Relaxed structures: P63/mmc Hf3Al3C5(0001) on Pm-3n W(110)

11 cells of Hf3Al3C5(0001) on 3 of W(110), with [5-4-10] along [1-11]; the film is strained by +4.8% and −1.7% in the plane and −0.7% along its normal. The learned potential PET-MAD placed the film on the substrate, for up to three pairs of terminations. DFT then relaxed up to 6 Å on each side of the interface, with the rest of the substrate held and the rest of the film rigid, and the same atoms of each slab alone.

The interface (33 Al, 55 C, 33 Hf and 96 W atoms), relaxed in r2SCAN+rVV10:
217
Lattice="5.037 7.1235 0 -10.0741 7.1235 0 0 0 40.32" pbc="T T F"
W -1.25 1.777 6.884
W -8.806 8.903 6.885
W -6.287 8.9 6.884
W -3.769 8.903 6.885
W -1.251 8.9 6.884
W 1.268 8.903 6.885
W -2.52 4.515 7.571
W 2.517 4.515 7.571
W -5.033 6.162 7.573
W 0.004 6.162 7.573
W -2.52 11.639 7.571
W -5.033 13.286 7.573
W -5.037 3.604 8.357
W 0 3.604 8.357
W -7.551 7.077 8.356
W -2.514 7.077 8.356
W 2.523 7.077 8.356
W -5.037 10.728 8.357
W 0 0.848 9.343
W -2.518 2.713 9.344
W -5.037 7.971 9.343
W 0 7.971 9.343
W -7.555 9.837 9.344
W -2.518 9.837 9.344
W -6.296 5.343 10.217
W -3.778 5.341 10.214
W -1.259 5.343 10.217
W 1.259 5.341 10.214
W 3.778 5.343 10.217
W -3.778 12.465 10.214
W 0 2.677 11.093
W -7.557 8.007 11.093
W -2.519 8.007 11.093
W 2.518 8.007 11.093
W -5.038 9.8 11.093
W -0.001 9.8 11.093
W 0 0 11.991
W -2.519 3.562 11.991
W 2.519 3.562 11.991
W -5.037 7.123 11.991
W 0 7.123 11.991
W -2.519 10.685 11.991
W -5.037 4.452 12.881
W 0 4.452 12.881
W -7.556 6.233 12.881
W -2.519 6.233 12.881
W 2.518 6.233 12.881
W -5.037 11.576 12.881
W -1.259 1.781 13.772
W 1.259 1.781 13.772
W -6.296 8.904 13.772
W -3.778 8.904 13.772
W -1.259 8.904 13.772
W 1.259 8.904 13.772
W -2.519 4.452 14.662
W 2.519 4.452 14.662
W -5.037 6.233 14.662
W 0 6.233 14.662
W -2.519 11.576 14.662
W -5.037 13.357 14.662
W -0.009 3.532 15.541
W -5.033 3.574 15.57
W -7.553 7.118 15.561
W 2.501 7.103 15.556
W -2.514 7.163 15.565
W -5.041 10.691 15.566
W -0.012 0.835 16.447
W -2.532 2.632 16.416
W -0.002 8.039 16.447
W -7.564 9.795 16.448
W -5.04 8.025 16.458
W -2.516 9.856 16.493
W -1.266 5.331 17.268
W 1.24 5.268 17.317
W 3.766 5.336 17.329
W -6.299 5.36 17.338
W -3.774 5.418 17.313
W -3.781 12.473 17.351
W -0.021 2.585 18.203
W -7.57 8.001 18.217
W 2.499 7.955 18.225
W -5.027 9.838 18.219
W -2.505 8.069 18.257
W -0.016 9.833 18.255
W -2.559 3.505 19.012
W 0.039 7.162 19.085
W 4.962 7.161 19.231
W -4.992 7.297 19.173
W -7.622 10.504 19.191
W -2.484 10.728 19.314
W -4.769 4.835 19.832
W 2.22 5.898 19.831
W -0.316 4.316 19.948
W -7.523 6.149 19.896
W -2.184 6.226 19.947
W -5.166 11.774 19.888
Al -1.153 8.802 21.087
Al 0.415 2.279 21.48
Al 2.632 7.808 21.512
Al -6.655 8.236 21.476
Al -4.009 10.01 21.534
Al -2.936 3.639 21.583
Al 2.953 4.25 21.721
Al -0.078 6.045 21.691
Al -3.917 6.902 21.651
Al -4.438 13.464 21.733
Al -6.393 4.804 21.785
C -1.844 7.067 22.108
C -0.792 3.968 22.188
C -4.414 5.052 22.268
C 1.903 5.959 22.32
C -7.488 6.453 22.279
C -2.102 10.21 22.305
C -5.148 11.618 22.285
C -0.502 0.729 22.44
C -7.839 9.66 22.431
C -4.827 8.418 22.472
C 1.437 9.092 22.518
Hf -2.172 5.446 23.824
Hf -2.699 8.613 23.813
Hf 0.171 10.518 23.826
Hf -1.665 2.213 23.859
Hf 1.01 4.145 23.859
Hf 3.743 6.094 23.887
Hf -5.489 6.679 23.926
Hf 0.725 7.44 23.915
Hf -8.622 8.024 23.888
Hf -5.901 9.903 23.882
Hf -3.194 11.845 23.898
C 0.262 2.412 25.101
C -2.949 3.707 25.074
C 2.973 4.335 25.096
C -6.22 4.932 25.081
C -0.225 5.645 25.054
C -3.446 6.882 25.065
C 2.574 7.589 25.12
C -6.653 8.194 25.119
C -0.681 8.836 25.053
C -3.901 10.126 25.092
C -4.35 13.379 25.1
Hf -4.179 5.177 26.447
Hf -1.424 7.131 26.435
Hf -1.893 10.35 26.441
Hf -0.518 0.666 26.472
Hf -0.97 3.91 26.454
Hf 1.782 5.839 26.471
Hf -7.41 6.472 26.468
Hf -4.642 8.413 26.469
Hf 1.336 9.087 26.483
Hf -7.851 9.726 26.472
Hf -5.116 11.658 26.465
C -1.729 2.168 27.784
C 1.018 4.111 27.784
C -2.187 5.406 27.784
C 3.766 6.053 27.784
C -5.393 6.701 27.784
C 0.56 7.349 27.784
C -8.598 7.996 27.784
C -2.645 8.644 27.784
C -5.851 9.939 27.784
C 0.102 10.586 27.784
C -3.103 11.882 27.784
Hf 0.239 2.373 29.063
Hf -2.966 3.668 29.063
Hf 2.987 4.315 29.063
Hf -6.172 4.963 29.063
Hf -0.219 5.611 29.063
Hf -3.424 6.906 29.063
Hf 2.529 7.553 29.063
Hf -6.63 8.201 29.063
Hf -0.677 8.848 29.063
Hf -3.882 10.144 29.063
Hf -4.34 13.382 29.063
C -0.494 0.66 30.446
C -0.952 3.898 30.446
C -4.158 5.193 30.446
C 1.795 5.841 30.446
C -7.363 6.488 30.446
C -1.41 7.136 30.446
C -4.615 8.431 30.446
C 1.338 9.079 30.446
C -7.821 9.726 30.446
C -1.868 10.374 30.446
C -5.073 11.669 30.446
Al -1.711 2.169 31.34
Al 1.037 4.112 31.34
Al -2.169 5.407 31.34
Al 3.784 6.054 31.34
Al -5.374 6.702 31.34
Al 0.579 7.35 31.34
Al -8.579 7.997 31.34
Al -2.627 8.645 31.34
Al -5.832 9.94 31.34
Al 0.121 10.588 31.34
Al -3.084 11.883 31.34
C -1.731 2.155 33.301
C 1.016 4.097 33.301
C -2.189 5.392 33.301
C 3.764 6.04 33.301
C -5.394 6.688 33.301
C 0.558 7.335 33.301
C -8.6 7.983 33.301
C -2.647 8.63 33.301
C -5.852 9.925 33.301
C 0.1 10.573 33.301
C -3.105 11.868 33.301
Al -0.47 0.675 33.498
Al -0.928 3.913 33.498
Al -4.134 5.208 33.498
Al 1.819 5.856 33.498
Al -7.339 6.503 33.498
Al -1.386 7.151 33.498
Al -4.591 8.446 33.498
Al 1.361 9.093 33.498
Al -7.797 9.741 33.498
Al -1.844 10.389 33.498
Al -5.049 11.684 33.498

The strained slab of P63/mmc Hf3Al3C5(0001) alone (33 Al, 55 C and 33 Hf atoms), relaxed in r2SCAN+rVV10:
121
Lattice="5.037 7.1235 0 -10.0741 7.1235 0 0 0 25.6" pbc="T T F"
Al 0.176 2.388 6.882
Al -3.03 3.683 6.881
Al 2.923 4.331 6.881
Al -6.235 4.979 6.881
Al -0.282 5.626 6.882
Al -3.488 6.921 6.882
Al 2.465 7.569 6.881
Al -6.693 8.217 6.882
Al -0.74 8.864 6.881
Al -3.946 10.159 6.882
Al -4.403 13.397 6.882
C -0.607 0.646 7.432
C -1.065 3.884 7.432
C -4.27 5.179 7.433
C 1.683 5.827 7.433
C -7.475 6.474 7.433
C -1.523 7.122 7.432
C -4.728 8.417 7.433
C 1.225 9.065 7.434
C -7.933 9.712 7.433
C -1.98 10.36 7.433
C -5.186 11.655 7.433
Hf -1.757 2.193 9.094
Hf 0.991 4.136 9.094
Hf -2.214 5.431 9.094
Hf 3.739 6.078 9.094
Hf -5.419 6.726 9.094
Hf 0.534 7.374 9.094
Hf -8.625 8.021 9.094
Hf -2.672 8.669 9.094
Hf -5.877 9.964 9.094
Hf 0.076 10.611 9.094
Hf -3.13 11.907 9.094
C 0.205 2.392 10.266
C -3 3.687 10.266
C 2.953 4.334 10.266
C -6.205 4.982 10.266
C -0.253 5.63 10.266
C -3.458 6.925 10.266
C 2.495 7.572 10.266
C -6.663 8.22 10.266
C -0.71 8.868 10.266
C -3.916 10.163 10.266
C -4.374 13.401 10.266
Hf -0.551 0.664 11.643
Hf -1.008 3.902 11.643
Hf -4.214 5.197 11.643
Hf 1.739 5.845 11.643
Hf -7.419 6.493 11.643
Hf -1.466 7.14 11.643
Hf -4.671 8.435 11.643
Hf 1.281 9.083 11.643
Hf -7.877 9.73 11.643
Hf -1.924 10.378 11.643
Hf -5.13 11.673 11.643
C -1.763 2.176 12.965
C 0.984 4.119 12.965
C -2.221 5.414 12.965
C 3.732 6.061 12.965
C -5.426 6.709 12.965
C 0.527 7.357 12.965
C -8.632 8.004 12.965
C -2.679 8.652 12.965
C -5.884 9.947 12.965
C 0.069 10.595 12.965
C -3.137 11.89 12.965
Hf 0.205 2.381 14.245
Hf -3 3.676 14.245
Hf 2.953 4.323 14.245
Hf -6.205 4.971 14.245
Hf -0.253 5.619 14.245
Hf -3.458 6.914 14.245
Hf 2.495 7.561 14.245
Hf -6.663 8.209 14.245
Hf -0.71 8.857 14.245
Hf -3.916 10.152 14.245
Hf -4.374 13.39 14.245
C -0.528 0.668 15.628
C -0.986 3.906 15.628
C -4.191 5.201 15.628
C 1.762 5.849 15.628
C -7.397 6.496 15.628
C -1.444 7.144 15.628
C -4.649 8.439 15.628
C 1.304 9.087 15.628
C -7.854 9.734 15.628
C -1.902 10.382 15.628
C -5.107 11.677 15.628
Al -1.744 2.177 16.521
Al 1.003 4.12 16.521
Al -2.202 5.415 16.521
Al 3.751 6.063 16.521
Al -5.408 6.71 16.521
Al 0.545 7.358 16.521
Al -8.613 8.005 16.521
Al -2.66 8.653 16.521
Al -5.866 9.948 16.521
Al 0.087 10.596 16.521
Al -3.118 11.891 16.521
C -1.765 2.163 18.483
C 0.983 4.105 18.483
C -2.223 5.401 18.483
C 3.73 6.048 18.483
C -5.428 6.696 18.483
C 0.525 7.343 18.483
C -8.633 7.991 18.483
C -2.681 8.638 18.483
C -5.886 9.934 18.483
C 0.067 10.581 18.483
C -3.139 11.876 18.483
Al -0.504 0.683 18.679
Al -0.962 3.921 18.679
Al -4.167 5.216 18.679
Al 1.786 5.864 18.679
Al -7.373 6.511 18.679
Al -1.42 7.159 18.679
Al -4.625 8.454 18.679
Al 1.328 9.102 18.679
Al -7.831 9.749 18.679
Al -1.878 10.397 18.679
Al -5.083 11.692 18.679

The interface (33 Al, 55 C, 33 Hf and 96 W atoms), relaxed in r2SCAN+rVV10:
217
Lattice="5.037 7.1235 0 -10.0741 7.1235 0 0 0 40.32" pbc="T T F"
W -5.028 6.944 6.652
W 0.009 6.944 6.652
W -5.028 14.067 6.652
W -7.542 6.503 7.331
W -2.505 6.503 7.331
W 2.532 6.503 7.331
W -5.027 4.253 7.515
W 0.01 4.253 7.515
W -5.027 11.376 7.515
W -1.254 1.754 8.351
W -8.809 8.875 8.35
W -6.291 8.877 8.351
W -3.772 8.875 8.35
W -1.254 8.877 8.351
W 1.265 8.875 8.35
W -2.516 4.447 8.932
W 2.521 4.447 8.932
W -2.516 11.57 8.932
W -5.032 6.198 9.056
W 0.005 6.198 9.056
W -5.032 13.322 9.056
W 0.002 3.551 10.029
W -7.553 7.099 10.001
W -2.516 7.099 10.001
W 2.521 7.099 10.001
W -5.035 10.674 10.029
W 0.002 10.674 10.029
W -0.002 0.864 10.893
W -2.52 2.703 10.873
W -5.039 7.988 10.893
W -0.002 7.988 10.893
W -7.557 9.826 10.873
W -2.52 9.826 10.873
W -6.297 5.334 11.743
W -3.776 5.332 11.741
W -1.26 5.334 11.743
W 1.261 5.331 11.741
W -6.297 12.458 11.743
W -3.776 12.455 11.741
W 0 2.671 12.647
W -7.556 8.014 12.647
W -2.519 8.014 12.647
W 2.518 8.014 12.647
W -5.037 9.795 12.647
W 0 9.795 12.647
W 0 0 13.537
W -2.519 3.562 13.537
W 2.519 3.562 13.537
W -5.037 7.123 13.537
W 0 7.123 13.537
W -2.519 10.685 13.537
W -5.037 4.452 14.427
W 0 4.452 14.427
W -7.556 6.233 14.427
W -2.519 6.233 14.427
W 2.518 6.233 14.427
W -5.037 11.576 14.427
W -1.262 1.771 15.333
W 1.251 1.777 15.339
W -6.302 8.915 15.323
W -3.784 8.924 15.307
W -1.257 8.905 15.311
W 1.26 8.872 15.308
W -2.512 4.422 16.188
W 2.509 4.425 16.229
W 0.004 6.227 16.211
W -5.042 6.28 16.165
W -2.528 11.592 16.19
W -5.05 13.377 16.208
W -5.057 3.577 17.015
W -2.51 7.134 17.013
W -0.026 3.525 17.129
W 2.522 7.09 17.098
W -7.572 7.158 17.092
W -5.056 10.689 17.104
W -2.552 2.601 17.974
W -5.021 8.027 18.038
W -7.559 9.734 18.041
W -2.518 9.835 17.972
W -0.032 0.881 18.103
W 0.005 7.907 18.104
W -3.785 5.363 18.699
W 1.213 5.263 18.828
W -6.289 5.482 18.818
W -3.762 12.47 18.761
W -1.29 5.312 18.854
W 3.779 5.358 18.914
W -2.481 7.835 19.49
W -0.185 10.023 19.515
W 2.31 7.882 19.696
W -4.86 9.869 19.697
W -0.177 2.661 19.847
W -7.265 7.917 19.872
W -2.91 3.551 20.468
W 2.503 3.688 20.554
W -2.283 11.053 20.74
Al -4.655 11.99 21.27
Al -2.466 5.873 21.557
Al -5.708 6.388 21.563
Al -0.006 7.377 21.576
Al -9.285 7.823 21.633
Al 0.243 4.292 21.726
Al 3.144 6.078 21.673
Al -3.098 8.6 21.87
Al -6.052 9.341 21.885
Al -1.989 1.893 22.003
Al -0.132 10.368 22.014
C -7.231 7.81 22.248
C 2.351 4.285 22.494
C 1.959 7.455 22.509
C -4.296 10.139 22.503
C -0.142 2.322 22.585
C -3.24 3.558 22.556
C -6.446 4.767 22.556
C -3.902 6.878 22.633
C -5.01 13.354 22.623
C -0.689 5.692 22.684
C -1.047 8.742 22.78
Hf -7.806 6.37 23.944
Hf 1.746 2.552 23.977
Hf -2.24 10.305 24.043
Hf -1.411 3.852 24.072
Hf -4.56 5.142 24.061
Hf 1.316 5.783 24.054
Hf -1.796 7.073 24.115
Hf 4.16 7.658 24.142
Hf 0.91 8.953 24.139
Hf -5.485 11.587 24.061
Hf -4.925 8.309 24.153
C -2.146 2.081 25.319
C 0.596 4.013 25.284
C -2.597 5.315 25.323
C 3.334 5.95 25.302
C -5.828 6.608 25.265
C -9.002 7.894 25.26
C -3.068 8.573 25.334
C -6.287 9.835 25.255
C -0.296 10.513 25.323
C -3.543 11.79 25.251
C 0.159 7.257 25.356
Hf 2.589 4.23 26.645
Hf -6.568 4.895 26.649
Hf -7.037 8.126 26.618
Hf -0.156 2.303 26.666
Hf -3.371 3.592 26.67
Hf -0.612 5.531 26.677
Hf -3.807 6.826 26.692
Hf 2.134 7.468 26.674
Hf -1.074 8.784 26.689
Hf -4.269 10.075 26.671
Hf -4.716 13.301 26.671
C -1.364 3.809 27.991
C -4.569 5.104 27.991
C 1.384 5.752 27.991
C -7.774 6.399 27.991
C -1.822 7.047 27.991
C 4.131 7.694 27.991
C -5.027 8.342 27.991
C 0.926 8.989 27.991
C -8.232 9.637 27.991
C -2.28 10.285 27.991
C -5.485 11.58 27.991
Hf -2.143 2.071 29.271
Hf 0.605 4.014 29.271
Hf -2.6 5.309 29.271
Hf 3.352 5.956 29.271
Hf -5.806 6.604 29.271
Hf 0.147 7.252 29.271
Hf -9.011 7.899 29.271
Hf -3.058 8.547 29.271
Hf -6.264 9.842 29.271
Hf -0.311 10.489 29.271
Hf -3.516 11.785 29.271
C -0.128 2.301 30.654
C -3.334 3.596 30.654
C 2.619 4.244 30.654
C -6.539 4.891 30.654
C -0.586 5.539 30.654
C -3.792 6.834 30.654
C 2.161 7.482 30.654
C -6.997 8.129 30.654
C -1.044 8.777 30.654
C -4.25 10.072 30.654
C -4.707 13.31 30.654
Al -1.345 3.81 31.547
Al -4.55 5.105 31.547
Al 1.403 5.753 31.547
Al -7.756 6.4 31.547
Al -1.803 7.048 31.547
Al 4.15 7.695 31.547
Al -5.008 8.343 31.547
Al 0.945 8.991 31.547
Al -8.214 9.638 31.547
Al -2.261 10.286 31.547
Al -5.466 11.581 31.547
C -1.365 3.795 33.509
C -4.571 5.091 33.509
C 1.382 5.738 33.509
C -7.776 6.386 33.509
C -1.823 7.033 33.509
C 4.13 7.681 33.509
C -5.029 8.329 33.509
C 0.924 8.976 33.509
C -8.234 9.624 33.509
C -2.281 10.271 33.509
C -5.487 11.566 33.509
Al -0.104 2.316 33.705
Al -3.31 3.611 33.705
Al 2.643 4.259 33.705
Al -6.515 4.906 33.705
Al -0.562 5.554 33.705
Al -3.768 6.849 33.705
Al 2.185 7.496 33.705
Al -6.973 8.144 33.705
Al -1.02 8.792 33.705
Al -4.226 10.087 33.705
Al -4.684 13.325 33.705

The interface (33 Al, 55 C, 33 Hf and 96 W atoms), relaxed in r2SCAN+rVV10:
217
Lattice="5.037 7.1235 0 -10.0741 7.1235 0 0 0 40.32" pbc="T T F"
W -1.25 1.777 6.997
W -8.806 8.903 6.998
W -6.287 8.9 6.997
W -3.769 8.903 6.998
W -1.251 8.9 6.997
W 1.268 8.903 6.998
W -2.52 4.515 7.684
W 2.517 4.515 7.684
W -5.033 6.162 7.686
W 0.004 6.162 7.686
W -2.52 11.639 7.684
W -5.033 13.286 7.686
W -5.037 3.604 8.47
W 0 3.604 8.47
W -7.551 7.077 8.468
W -2.514 7.077 8.468
W 2.523 7.077 8.468
W -5.037 10.728 8.47
W 0 0.848 9.456
W -2.518 2.713 9.457
W -5.037 7.971 9.456
W 0 7.971 9.456
W -7.555 9.837 9.457
W -2.518 9.837 9.457
W -6.296 5.343 10.33
W -3.778 5.341 10.327
W -1.259 5.343 10.33
W 1.259 5.341 10.327
W 3.778 5.343 10.33
W -3.778 12.465 10.327
W 0 2.677 11.206
W -7.557 8.007 11.206
W -2.519 8.007 11.206
W 2.518 8.007 11.206
W -5.038 9.8 11.206
W -0.001 9.8 11.206
W 0 0 12.104
W -2.519 3.562 12.104
W 2.519 3.562 12.104
W -5.037 7.123 12.104
W 0 7.123 12.104
W -2.519 10.685 12.104
W -5.037 4.452 12.994
W 0 4.452 12.994
W -7.556 6.233 12.994
W -2.519 6.233 12.994
W 2.518 6.233 12.994
W -5.037 11.576 12.994
W -1.259 1.781 13.885
W 1.259 1.781 13.885
W -6.296 8.904 13.885
W -3.778 8.904 13.885
W -1.259 8.904 13.885
W 1.259 8.904 13.885
W -2.519 4.452 14.775
W 2.519 4.452 14.775
W -5.037 6.233 14.775
W 0 6.233 14.775
W -2.519 11.576 14.775
W -5.037 13.357 14.775
W -5.032 3.571 15.688
W 0.001 3.552 15.667
W -7.56 7.113 15.654
W 2.506 7.137 15.667
W -2.507 7.155 15.682
W -5.045 10.659 15.656
W 0.005 0.859 16.569
W -2.511 2.703 16.571
W -5.04 7.959 16.599
W -0.005 8.025 16.607
W -7.556 9.781 16.573
W -2.507 9.848 16.624
W -6.303 5.346 17.444
W -1.253 5.339 17.435
W 1.265 5.317 17.433
W 3.767 5.343 17.394
W -3.782 5.412 17.432
W -3.789 12.435 17.389
W 0.008 2.654 18.302
W -7.574 7.916 18.308
W -2.491 8.004 18.348
W 2.528 7.99 18.275
W -5.026 9.802 18.279
W 0.026 9.877 18.36
W -7.634 10.509 19.226
W -2.427 3.609 19.278
W 0.124 7.178 19.269
W 4.909 7.207 19.326
W -5.099 7.383 19.555
W -2.515 10.53 19.562
W -7.787 5.928 19.934
W -5.239 11.695 19.859
W -4.967 4.851 19.955
W -2.362 6.166 20.043
W 0.078 4.623 20.058
W 2.499 6.033 20.059
Al -0.309 2.109 21.191
Al -7.238 8.116 21.281
Al -1.305 8.543 21.277
Al -4.426 9.705 21.385
Al -3.609 3.203 21.581
C -1.549 3.651 21.6
C 3.89 7.42 21.623
C -5.304 8.029 21.718
C -2.526 10.012 21.73
C 1.601 2.391 21.767
C 1.209 5.544 21.842
Al 2.534 4.043 21.948
C -7.864 6.267 21.939
C 0.538 8.65 21.903
C -5.537 11.335 21.891
C -4.819 4.73 21.991
C -2.18 6.838 21.962
Al -4.788 13.184 21.972
Al -4.12 6.559 22.09
Al -1.721 11.749 22.072
Al 1.909 7.401 22.183
Al -0.814 5.463 22.284
Al -1.605 3.465 23.737
Al 4.008 7.531 23.782
Al -5.357 8.175 23.765
Al -8.462 9.396 23.769
Al -2.566 9.956 23.773
Al -4.764 4.775 23.928
Al 1.252 5.494 23.894
Al -7.92 6.263 23.887
Al -2.11 6.944 23.913
Al 0.537 8.808 23.852
Al -5.593 11.309 23.857
C -0.802 5.314 24.382
C 2.005 7.295 24.401
C 2.464 4.014 24.521
C -4.073 6.619 24.497
C -1.749 11.755 24.499
C -4.886 13.116 24.494
C -0.332 2.095 24.571
C -3.529 3.329 24.602
C -7.225 7.952 24.643
C -4.472 9.813 24.613
C -1.326 8.578 24.69
Hf -2.389 1.835 26.068
Hf 0.36 3.757 26.084
Hf -2.86 5.049 26.09
Hf 3.141 5.721 26.087
Hf -6.048 6.387 26.087
Hf -0.135 7.027 26.107
Hf -9.239 7.679 26.091
Hf -3.332 8.33 26.1
Hf -6.508 9.61 26.083
Hf -0.594 10.241 26.118
Hf -3.744 11.546 26.081
C 1.597 2.283 27.292
C -1.608 3.578 27.292
C -4.814 4.873 27.292
C 1.139 5.52 27.292
C -8.019 6.168 27.292
C -2.066 6.816 27.292
C 3.887 7.463 27.292
C -5.271 8.111 27.292
C 0.682 8.758 27.292
C -2.524 10.053 27.292
C -5.729 11.349 27.292
Hf -0.385 2.07 28.643
Hf -3.59 3.365 28.643
Hf 2.363 4.012 28.643
Hf -0.843 5.308 28.643
Hf -4.048 6.603 28.643
Hf 1.905 7.25 28.643
Hf -7.253 7.898 28.643
Hf -1.301 8.545 28.643
Hf -4.506 9.841 28.643
Hf -1.758 11.783 28.643
Hf -4.964 13.079 28.643
C -2.373 1.855 30.006
C 0.374 3.798 30.006
C -2.831 5.093 30.006
C 3.122 5.741 30.006
C -6.037 6.388 30.006
C -0.084 7.036 30.006
C -9.242 7.683 30.006
C -3.289 8.331 30.006
C -6.495 9.626 30.006
C -0.542 10.274 30.006
C -3.747 11.569 30.006
Hf 1.616 2.304 31.176
Hf -1.589 3.599 31.176
Hf -4.794 4.895 31.176
Hf 1.158 5.542 31.176
Hf -8 6.19 31.176
Hf -2.047 6.837 31.176
Hf 3.906 7.485 31.176
Hf -5.252 8.132 31.176
Hf 0.701 8.78 31.176
Hf -2.505 10.075 31.176
Hf -5.71 11.37 31.176
C -0.434 2.05 32.9
C -3.639 3.345 32.9
C 2.314 3.993 32.9
C -0.891 5.288 32.9
C -4.097 6.583 32.9
C 1.856 7.231 32.9
C -7.302 7.878 32.9
C -1.349 8.526 32.9
C -4.555 9.821 32.9
C -1.807 11.764 32.9
C -5.013 13.059 32.9
Al -2.394 1.854 33.356
Al 0.354 3.797 33.356
Al -2.851 5.092 33.356
Al 3.102 5.739 33.356
Al -6.057 6.387 33.356
Al -0.104 7.035 33.356
Al -9.262 7.682 33.356
Al -3.309 8.33 33.356
Al -6.515 9.625 33.356
Al -0.562 10.272 33.356
Al -3.767 11.568 33.356

The strained slab of P63/mmc Hf3Al3C5(0001) alone (33 Al, 55 C and 33 Hf atoms), relaxed in r2SCAN+rVV10:
121
Lattice="5.037 7.1235 0 -10.0741 7.1235 0 0 0 25.6" pbc="T T F"
Al -0.329 2.063 6.909
Al -3.534 3.358 6.909
Al 2.419 4.006 6.909
Al -0.786 5.301 6.909
Al -3.992 6.596 6.909
Al 1.961 7.244 6.909
Al -7.198 7.891 6.909
Al -1.245 8.538 6.909
Al -4.45 9.834 6.909
Al -1.703 11.777 6.909
Al -4.908 13.072 6.909
C -1.598 3.542 7.101
C -4.804 4.837 7.101
C 1.15 5.484 7.101
C -8.009 6.132 7.101
C -2.056 6.779 7.101
C 3.897 7.428 7.101
C -5.262 8.075 7.101
C 0.691 8.723 7.101
C -8.467 9.37 7.101
C -2.514 10.017 7.101
C -5.719 11.313 7.101
Al -1.573 3.561 9.067
Al -4.778 4.856 9.067
Al 1.175 5.504 9.067
Al -7.984 6.152 9.067
Al -2.031 6.799 9.067
Al 3.922 7.447 9.067
Al -5.236 8.094 9.067
Al 0.717 8.742 9.067
Al -8.442 9.39 9.067
Al -2.489 10.037 9.067
Al -5.694 11.332 9.067
C -0.363 2.05 9.952
C -3.568 3.345 9.952
C 2.385 3.993 9.952
C -0.821 5.288 9.952
C -4.026 6.583 9.952
C 1.927 7.231 9.952
C -7.231 7.878 9.952
C -1.278 8.526 9.952
C -4.484 9.821 9.952
C -1.736 11.764 9.952
C -4.942 13.059 9.952
Hf -2.382 1.818 11.348
Hf 0.365 3.761 11.348
Hf -2.84 5.056 11.348
Hf 3.113 5.704 11.348
Hf -6.046 6.351 11.348
Hf -0.093 6.999 11.348
Hf -9.251 7.646 11.348
Hf -3.298 8.294 11.348
Hf -6.504 9.589 11.348
Hf -0.551 10.237 11.348
Hf -3.756 11.532 11.348
C -1.603 3.558 12.623
C -4.809 4.853 12.623
C 1.144 5.501 12.623
C -8.014 6.148 12.623
C -2.061 6.796 12.623
C 3.892 7.444 12.623
C -5.267 8.091 12.623
C 0.686 8.739 12.623
C -8.472 9.386 12.623
C -2.519 10.034 12.623
C -5.725 11.329 12.623
Hf -0.38 2.05 13.974
Hf -3.585 3.345 13.974
Hf 2.368 3.993 13.974
Hf -0.838 5.288 13.974
Hf -4.043 6.583 13.974
Hf 1.91 7.231 13.974
Hf -7.249 7.878 13.974
Hf -1.296 8.526 13.974
Hf -4.501 9.821 13.974
Hf -1.754 11.764 13.974
Hf -4.959 13.059 13.974
C -2.369 1.836 15.337
C 0.379 3.778 15.337
C -2.827 5.074 15.337
C 3.126 5.721 15.337
C -6.032 6.369 15.337
C -0.079 7.016 15.337
C -9.237 7.664 15.337
C -3.284 8.311 15.337
C -6.49 9.607 15.337
C -0.537 10.254 15.337
C -3.742 11.549 15.337
Hf -1.584 3.58 16.507
Hf -4.79 4.875 16.507
Hf 1.163 5.522 16.507
Hf -7.995 6.17 16.507
Hf -2.042 6.818 16.507
Hf 3.911 7.465 16.507
Hf -5.248 8.113 16.507
Hf 0.705 8.76 16.507
Hf -8.453 9.408 16.507
Hf -2.5 10.056 16.507
Hf -5.706 11.351 16.507
C -0.429 2.031 18.231
C -3.634 3.326 18.231
C 2.319 3.973 18.231
C -0.887 5.269 18.231
C -4.092 6.564 18.231
C 1.861 7.211 18.231
C -7.298 7.859 18.231
C -1.345 8.506 18.231
C -4.55 9.802 18.231
C -1.803 11.744 18.231
C -5.008 13.04 18.231
Al -2.389 1.834 18.687
Al 0.359 3.777 18.687
Al -2.847 5.072 18.687
Al 3.106 5.72 18.687
Al -6.052 6.367 18.687
Al -0.099 7.015 18.687
Al -9.258 7.663 18.687
Al -3.305 8.31 18.687
Al -6.51 9.605 18.687
Al -0.557 10.253 18.687
Al -3.763 11.548 18.687
